Relaxed point defects in Ge2SiO6 (P42/mnm)

Each is one defect in a periodic cell, named by the atoms that it adds and removes. Nearby atoms may have rearranged, and its site needn't be the most stable one. Unless it was free, the lattice is the bulk crystal's, which may come from another functional.

One interstitial Cu atom (CuGe20O60Si10, charge +1), loosely relaxed in r2SCAN:
91
Lattice="0 4.3349 8.4093 8.6698 -4.3349 0 4.3349 8.6698 0" pbc="T T T"
O 3.044 -1.278 0.02
O 7.381 -1.283 -0.001
O 1.29 1.279 0.021
O 9.953 5.618 -0.001
O 5.172 -0.816 1.333
O 9.464 -0.78 1.33
O 7.833 0.836 1.334
O 3.654 0.945 1.298
O 5.159 3.515 1.329
O 9.504 3.5 1.335
O 7.873 5.117 1.33
O 3.511 5.157 1.329
O 12.166 5.15 1.334
O 5.009 7.714 1.292
Ge 6.501 -2.167 1.395
Ge 10.814 2.14 1.383
Ge 6.522 2.195 1.385
Ge 2.137 2.315 1.374
Ge 6.531 6.357 1.373
Cu 2.152 0.004 2.09
Ge 4.479 0.028 2.825
Ge 8.64 0.022 2.815
Ge 4.335 4.336 2.8
Ge 8.696 4.314 2.815
Ge 4.186 8.64 2.827
O 7.322 -1.344 2.868
O 10 1.331 2.864
O 5.719 1.373 2.869
O 1.216 1.49 2.905
O 2.983 3.007 2.864
O 7.338 3.003 2.865
O 5.687 5.666 2.865
O 10.015 5.679 2.868
O 7.449 7.191 2.902
O 2.945 7.297 2.868
O 3.444 0.882 4.175
O 7.775 0.896 4.216
Si 10.821 2.144 4.214
Si 2.146 2.212 4.221
Si 6.516 2.191 4.215
O 9.56 3.434 4.215
O 0.881 3.489 4.216
O 5.22 3.457 4.198
O 3.449 5.218 4.198
O 7.788 5.18 4.217
O 12.086 5.204 4.227
Si 6.526 6.459 4.22
Si 10.835 6.503 4.213
O 5.221 7.792 4.178
O 9.587 7.802 4.225
O 5.667 1.359 5.538
O 2.994 2.999 5.541
O 5.678 5.68 5.539
O 10.002 5.68 5.539
O 2.996 7.312 5.539
O 7.327 7.327 5.534
O 11.668 7.316 5.541
O 5.681 10.021 5.541
Ge 8.657 0.002 5.606
O 10.009 1.335 5.551
O 7.326 2.99 5.552
Ge 4.337 4.341 5.596
Ge 8.678 4.32 5.61
Ge 4.344 8.661 5.607
Ge 8.658 8.686 5.605
Ge 6.495 2.167 7.008
Ge 2.165 6.493 7.002
Ge 6.515 6.508 7.001
Ge 10.827 6.492 6.996
Ge 6.505 10.851 7.004
O 7.838 0.826 7.07
O 0.815 3.511 7.072
O 5.157 3.511 7.064
O 9.487 3.499 7.076
O 3.518 5.159 7.068
O 7.845 5.158 7.06
O 5.157 7.835 7.064
O 9.491 7.85 7.054
O 3.519 9.497 7.062
O 7.85 9.506 7.07
Si 8.645 4.349 8.395
Si 4.38 4.356 8.385
O 5.656 5.621 8.391
O 9.939 5.61 8.392
O 3.042 7.418 8.384
O 7.4 7.395 8.394
O 11.679 7.383 8.389
Si 12.957 8.647 8.387
Si 4.335 8.67 8.393
Si 8.693 8.655 8.395
O 5.631 9.919 8.381

One interstitial Cu atom (CuGe20O60Si10, charge +3), loosely relaxed in r2SCAN:
91
Lattice="0 4.3349 8.4093 8.6698 -4.3349 0 4.3349 8.6698 0" pbc="T T T"
O 3.115 -1.462 0.005
O 7.391 -1.29 0.006
Cu 2.168 -0.001 0.003
Si 8.627 0.039 0.005
Si 4.631 0.119 0.005
O 9.916 1.27 0.003
O 5.687 1.378 0.008
O 1.219 1.459 0.004
O 11.654 2.958 0.002
O 3.067 3.07 0.004
O 7.425 3.065 0.007
Si 12.709 4.218 0.006
Si 4.335 4.334 0.005
Si 8.713 4.296 0.005
O 5.602 5.598 0.006
O 9.948 5.625 0.004
O 5.194 -0.782 1.339
O 9.474 -0.774 1.349
O 3.507 0.822 1.278
O 12.144 5.118 1.338
O 5.155 7.845 1.28
Ge 6.5 -2.168 1.407
O 7.819 0.834 1.355
Ge 10.791 2.105 1.428
Ge 6.549 2.23 1.435
O 5.171 3.53 1.352
O 9.521 3.499 1.354
O 3.496 5.139 1.35
O 7.868 5.107 1.35
Ge 2.158 2.34 1.452
Ge 6.514 6.33 1.454
Ge 4.337 -0.003 2.824
Ge 8.628 0.011 2.826
O 1.356 1.357 2.829
Ge 4.337 4.338 2.824
Ge 8.71 4.319 2.829
O 7.315 7.32 2.827
Ge 4.332 8.672 2.82
O 7.342 -1.362 2.863
O 9.99 1.331 2.899
O 5.66 1.367 2.858
O 3.013 3.003 2.902
O 7.344 2.999 2.902
O 5.649 5.679 2.9
O 10.009 5.69 2.862
O 3.008 7.296 2.855
O 3.445 0.881 4.204
O 7.763 0.877 4.226
Si 2.168 2.168 4.21
Si 6.49 2.172 4.218
O 9.569 3.447 4.226
O 0.89 3.454 4.215
O 5.219 3.457 4.221
O 3.434 5.204 4.227
O 7.771 5.223 4.193
O 12.121 5.213 4.198
Si 2.167 6.492 4.203
Si 6.503 6.514 4.216
Si 10.849 6.497 4.201
O 5.236 7.8 4.193
O 9.577 7.792 4.193
O 9.996 5.671 5.517
O 3.022 7.325 5.52
O 7.35 7.338 5.521
O 5.656 10.003 5.519
Ge 8.667 0.004 5.596
O 10.024 1.349 5.592
O 5.663 1.362 5.557
O 2.979 2.977 5.591
O 7.331 2.979 5.557
Ge 4.34 4.332 5.599
Ge 8.629 4.35 5.591
O 5.663 5.709 5.565
O 11.68 7.302 5.561
Ge 4.334 8.666 5.595
Ge 8.712 8.658 5.592
Ge 6.504 2.168 7.012
Ge 10.791 6.439 6.984
Ge 6.549 6.565 6.992
Ge 2.154 6.675 6.965
Ge 6.513 10.662 6.968
O 7.81 0.782 7.081
O 0.826 3.514 7.142
O 5.196 3.553 7.082
O 9.471 3.563 7.07
O 3.517 5.159 7.14
O 7.819 5.17 7.065
O 9.521 7.835 7.064
O 5.173 7.865 7.069
O 7.867 9.442 7.07
O 3.499 9.474 7.068

One interstitial Cu atom (CuGe20O60Si10, charge -1), loosely relaxed in r2SCAN:
91
Lattice="0 4.3349 8.4093 8.6698 -4.3349 0 4.3349 8.6698 0" pbc="T T T"
O 3.064 -1.306 0.001
O 5.627 5.605 0.026
O 5.194 -0.872 1.336
O 9.479 -0.501 1.306
O 3.639 0.722 1.337
O 7.732 0.891 1.326
O 5.128 3.513 1.346
O 9.494 3.511 1.337
O 12.046 5.021 1.31
O 3.492 5.134 1.339
O 7.846 5.149 1.345
O 5.147 7.807 1.327
Ge 6.444 -2.211 1.385
Ge 10.821 2.146 1.391
Ge 6.457 2.194 1.398
Ge 2.597 2.254 1.403
Ge 6.522 6.505 1.408
Cu 9.139 -2.362 1.506
O 7.321 -1.373 2.846
Ge 4.378 -0.048 2.835
Ge 8.626 0.077 2.791
Ge 8.659 4.314 2.81
Ge 4.353 4.371 2.844
Ge 4.367 8.575 2.849
O 5.659 1.361 2.885
O 9.993 1.387 2.884
O 7.313 2.999 2.871
O 5.696 5.67 2.869
O 9.99 5.658 2.875
O 2.996 7.291 2.864
O 7.335 7.305 2.885
O 3.118 2.997 3.048
O 1.387 1.147 3.116
O 3.498 0.85 4.232
O 7.752 0.881 4.201
Si 2.166 2.121 4.246
Si 6.49 2.179 4.213
Si 10.834 2.168 4.214
O 0.875 3.445 4.165
O 5.275 3.486 4.239
O 9.555 3.451 4.205
O 3.462 5.242 4.233
O 7.781 5.198 4.215
O 12.086 5.165 4.206
Si 6.515 6.472 4.23
Si 10.844 6.463 4.195
O 9.585 7.756 4.214
O 5.186 7.667 4.257
O 9.991 1.329 5.508
O 5.67 1.352 5.539
O 9.998 5.667 5.538
O 7.353 7.3 5.54
O 11.657 7.298 5.502
Ge 8.675 -0.034 5.569
O 2.995 2.969 5.571
O 7.35 2.968 5.551
Ge 4.332 4.321 5.62
Ge 8.675 4.317 5.611
O 5.697 5.649 5.566
O 2.964 7.319 5.551
Ge 4.331 8.653 5.604
Ge 8.686 8.656 5.609
O 5.695 9.979 5.576
O 7.761 0.722 7.013
Ge 6.52 2.133 7.004
O 0.762 3.379 7.009
Ge 2.124 6.465 7.011
Ge 6.496 6.516 7.006
Ge 10.84 6.503 6.979
O 5.23 7.894 7.044
O 3.534 9.529 7.046
Ge 6.509 10.806 7.019
O 5.186 3.484 7.069
O 9.483 3.534 7.092
O 3.52 5.125 7.076
O 7.821 5.165 7.059
O 9.503 7.847 7.062
O 7.844 9.471 7.073
O 1.196 5.44 8.179
O 3.183 7.427 8.23
Si 4.319 12.907 8.327
O 7.394 3.02 8.406
Si 4.38 4.291 8.387
Si 8.628 4.429 8.396
O 5.6 5.631 8.386
O 9.916 5.692 8.362
O 11.726 7.34 8.395
O 7.379 7.401 8.407
Si 4.362 8.704 8.371
Si 8.66 8.655 8.405
O 9.917 9.935 8.384

One interstitial Cu atom (CuGe20O60Si10, atomic moments summing to 0.9 μB), loosely relaxed in r2SCAN:
91
Lattice="0 4.3349 8.4093 8.6698 -4.3349 0 4.3349 8.6698 0" pbc="T T T"
O 7.4 -1.315 0.008
O 7.379 3.059 0
O 5.629 5.609 0.023
O 5.177 -0.854 1.336
O 9.525 -0.512 1.31
O 3.602 0.747 1.338
O 7.758 0.868 1.326
O 5.124 3.504 1.345
O 9.496 3.512 1.337
O 12.064 5.024 1.32
O 3.493 5.135 1.339
O 7.851 5.151 1.342
O 5.148 7.808 1.331
Ge 6.432 -2.202 1.388
Ge 10.818 2.148 1.389
Ge 2.587 2.242 1.408
Ge 6.468 2.184 1.398
Ge 6.53 6.507 1.404
Cu 9.142 -2.339 1.508
O 7.326 -1.369 2.841
Ge 4.371 -0.04 2.835
Ge 8.634 0.075 2.797
Ge 8.661 4.312 2.809
Ge 4.361 4.378 2.835
Ge 4.353 8.552 2.849
O 5.66 1.354 2.876
O 9.99 1.382 2.88
O 7.314 2.991 2.868
O 5.698 5.676 2.865
O 9.993 5.664 2.873
O 2.992 7.283 2.865
O 7.337 7.314 2.881
O 3.084 2.995 2.992
O 1.392 1.161 3.053
O 3.489 0.858 4.228
O 7.755 0.875 4.204
Si 2.162 2.122 4.241
Si 6.489 2.174 4.211
Si 10.829 2.162 4.211
O 0.876 3.436 4.165
O 9.556 3.448 4.206
O 5.255 3.476 4.224
O 3.455 5.23 4.223
O 7.783 5.2 4.209
O 12.101 5.167 4.2
Si 6.519 6.475 4.226
Si 10.845 6.465 4.195
O 9.583 7.763 4.213
O 5.192 7.685 4.255
O 9.992 1.322 5.514
O 5.672 1.35 5.541
O 7.347 2.968 5.548
O 10.008 5.662 5.537
O 7.346 7.305 5.543
O 11.665 7.291 5.509
Ge 8.671 -0.039 5.573
O 2.99 2.972 5.558
Ge 4.335 4.321 5.613
Ge 8.673 4.319 5.606
O 5.693 5.653 5.559
O 2.964 7.313 5.553
Ge 4.327 8.65 5.611
Ge 8.683 8.659 5.611
O 5.685 9.981 5.566
O 7.792 0.741 7.032
Ge 6.521 2.138 7.003
O 0.781 3.403 7.018
Ge 2.124 6.464 7.001
Ge 6.495 6.51 7.007
Ge 10.838 6.501 6.983
Ge 6.512 10.808 7.015
O 5.181 3.491 7.07
O 9.484 3.523 7.088
O 3.517 5.131 7.069
O 7.821 5.158 7.057
O 5.203 7.878 7.061
O 9.504 7.85 7.063
O 3.524 9.511 7.059
O 7.842 9.472 7.074
O 1.236 5.461 8.238
O 3.141 7.406 8.288
Si 4.321 12.901 8.341
O 3.063 3.036 8.405
Si 4.369 4.299 8.386
Si 8.64 4.422 8.391
O 5.6 5.626 8.393
O 9.915 5.688 8.366
O 11.726 7.335 8.396
Si 4.363 8.707 8.384
Si 8.663 8.654 8.405
O 9.925 9.942 8.388

One interstitial Cu atom (CuGe20O60Si10, charge +2, atomic moments summing to 1 μB), loosely relaxed in r2SCAN:
91
Lattice="0 4.3349 8.4093 8.6698 -4.3349 0 4.3349 8.6698 0" pbc="T T T"
O 3.147 -1.498 0.004
O 7.397 -1.291 0.006
Cu 2.168 0 0.003
Si 8.636 0.036 0.007
Si 4.599 0.107 0.005
O 9.922 1.275 0.004
O 5.684 1.364 0.007
O 1.188 1.497 0.005
O 11.656 2.971 0.003
O 3.066 3.08 0.005
O 7.418 3.059 0.006
Si 12.741 4.228 0.005
Si 4.335 4.335 0.005
Si 8.703 4.299 0.004
O 5.603 5.589 0.005
O 9.943 5.626 0.004
O 5.203 -0.781 1.341
O 3.531 0.842 1.3
O 12.136 5.117 1.339
O 5.137 7.83 1.298
Ge 6.5 -2.168 1.406
O 9.482 -0.758 1.359
O 7.821 0.836 1.355
Ge 10.799 2.114 1.428
Ge 6.541 2.221 1.433
Ge 2.149 2.319 1.439
O 5.167 3.525 1.353
O 9.518 3.497 1.352
O 3.501 5.145 1.352
O 7.862 5.093 1.357
Ge 6.524 6.35 1.438
Ge 4.335 0.006 2.815
Ge 8.634 0.013 2.828
O 1.352 1.355 2.835
Ge 4.336 4.338 2.824
Ge 8.706 4.316 2.826
O 7.32 7.321 2.832
Ge 4.333 8.665 2.813
O 7.342 -1.361 2.864
O 9.992 1.336 2.9
O 5.668 1.367 2.867
O 3.005 3.004 2.896
O 7.343 2.994 2.901
O 5.659 5.675 2.891
O 10.008 5.689 2.863
O 2.999 7.301 2.863
O 3.446 0.882 4.204
O 7.768 0.876 4.23
Si 2.168 2.167 4.21
Si 6.493 2.171 4.22
O 9.564 3.448 4.226
O 0.889 3.453 4.216
O 5.218 3.458 4.222
O 3.437 5.21 4.225
O 7.775 5.221 4.193
O 12.122 5.212 4.197
Si 2.165 6.494 4.208
Si 6.505 6.51 4.211
Si 10.847 6.499 4.2
O 5.232 7.795 4.194
O 9.572 7.794 4.19
O 9.997 5.676 5.518
O 3.011 7.33 5.528
O 7.348 7.333 5.52
O 5.665 10 5.524
Ge 8.67 -0.007 5.604
O 10.02 1.349 5.588
O 5.663 1.36 5.556
O 2.983 2.979 5.584
O 7.331 2.981 5.557
Ge 4.337 4.339 5.606
Ge 8.633 4.353 5.594
O 5.671 5.704 5.556
O 11.672 7.303 5.552
Ge 4.334 8.667 5.595
Ge 8.706 8.656 5.592
Ge 6.504 2.168 7.014
Ge 10.799 6.449 6.987
Ge 6.541 6.556 6.992
Ge 2.146 6.655 6.981
Ge 6.521 10.684 6.981
O 7.801 0.781 7.079
O 0.803 3.493 7.12
O 5.203 3.553 7.08
O 9.478 3.577 7.062
O 3.534 5.175 7.121
O 7.822 5.173 7.068
O 9.519 7.833 7.065
O 5.169 7.859 7.067
O 7.858 9.427 7.061
O 3.503 9.48 7.067
